Relaxed structures from a DFT study of a free-standing (110) film of 8 cation layers cut from polar orthorhombic (Pca21) Hf0.5Zr0.5O2; polar axis c, Hf and Zr in alternate planes, with 3 × (O replaced by 2 F) on each face per 37 Å² cell

They can include metastable forms, forms that only their symmetry keeps from distorting, and reference structures, such as a clean host or a free molecule. Many lattices were held, and may come from another functional. Learned potentials proposed many of the starting structures, and made any amorphous part.

A film (12 F, 8 Hf, 26 O and 8 Zr atoms), relaxed in r2SCAN+rVV10:
54
Lattice="5.0607 0 0 0 7.2744 0 0 0 30.7" pbc="T T F"
F 1.771 3.286 7.009
F 1.117 7.14 7.174
F 2.565 1.383 8.771
Zr 1.373 3.338 8.84
F 4.549 4.242 8.791
F 4.151 6.627 8.8
Hf 1.072 7.156 9.059
O 1.895 5.295 9.246
O 0.224 1.754 9.522
O 2.784 3.246 10.387
Hf 3.564 5.275 10.451
Zr 3.741 1.492 10.808
O 2.44 7.176 10.854
O 4.986 6.786 11.038
F 0.251 4.069 11.107
O 0.006 1.795 12.401
O 2.944 4.831 12.382
Zr 1.229 0.012 12.646
O 2.52 1.888 12.653
Hf 1.311 3.568 12.846
O 0.559 5.487 13.356
O 3.088 7.048 13.77
Hf 3.803 1.704 14.289
Zr 3.793 5.258 14.358
O 0.019 3.355 14.509
O 0.511 0.591 14.605
O 2.54 3.557 14.605
O 3.041 1.212 16.094
O 0.009 5.521 16.094
O 2.549 5.723 16.189
Zr 1.263 3.819 16.341
Hf 1.274 0.099 16.409
O 0.557 2.03 16.927
O 3.09 3.591 17.341
Hf 3.841 5.51 17.853
O 5.051 7.189 18.046
Zr 3.76 1.791 18.053
O 2.537 0.007 18.298
O 0.414 4.246 18.317
F 2.783 5.007 19.592
O 2.456 2.292 19.659
O 4.97 1.901 19.845
Zr 1.212 0.312 19.891
Hf 1.034 3.804 20.247
O 0.257 5.832 20.313
O 2.757 0.049 21.174
O 4.426 3.783 21.453
Hf 3.603 1.922 21.64
F 0.036 0.42 21.928
F 1.621 2.451 21.898
F 2.02 4.835 21.909
Zr 3.904 5.74 21.86
F 3.647 1.933 23.525
F 4.302 5.79 23.691

A film (12 F, 8 Hf, 26 O and 8 Zr atoms), relaxed in r2SCAN+rVV10:
54
Lattice="5.0607 0 0 0 7.2744 0 0 0 30.6" pbc="T T F"
F 1.346 3.367 7.014
F 1.327 7.217 7.035
F 2.508 1.632 8.712
F 4.155 4.022 8.673
F 4.292 6.473 8.744
Zr 1.071 3.374 8.872
Hf 1.182 7.217 8.904
O 1.78 5.303 9.186
O 0.114 1.606 9.428
Hf 3.483 5.234 10.379
O 2.364 3.317 10.573
O 2.554 0.042 10.709
Zr 3.713 1.809 10.811
F 0.08 6.563 10.931
O 4.896 3.811 11.036
O 0.038 1.513 12.313
O 2.681 5.163 12.25
Hf 1.264 3.623 12.54
Zr 1.438 7.158 12.646
O 2.557 1.921 12.69
O 0.415 5.478 13.185
O 3.045 7.043 13.91
Hf 3.915 1.687 14.243
O 0.085 3.322 14.312
Zr 3.888 5.274 14.43
O 2.596 3.688 14.503
O 0.51 0.43 14.565
O 3.042 1.348 16.037
O 0.063 5.363 16.1
Zr 1.358 3.779 16.171
O 2.613 5.731 16.289
Hf 1.385 0.093 16.358
O 0.515 2.011 16.69
O 2.947 3.575 17.414
O 0.029 7.133 17.911
Zr 3.97 1.894 17.956
Hf 3.797 5.43 18.06
O 2.571 0.267 18.289
O 0.152 3.889 18.353
O 2.368 5.243 19.566
F 2.613 2.491 19.669
Zr 1.186 7.244 19.792
O 0.025 1.736 19.893
O 4.897 5.737 20.028
Hf 0.955 3.819 20.223
O 2.647 0.173 21.175
O 4.314 3.75 21.414
Hf 3.717 1.836 21.697
Zr 3.604 5.679 21.728
F 5.041 0.146 21.889
F 1.766 2.581 21.858
F 1.628 5.032 21.928
F 3.871 1.841 23.565
F 3.884 5.684 23.586
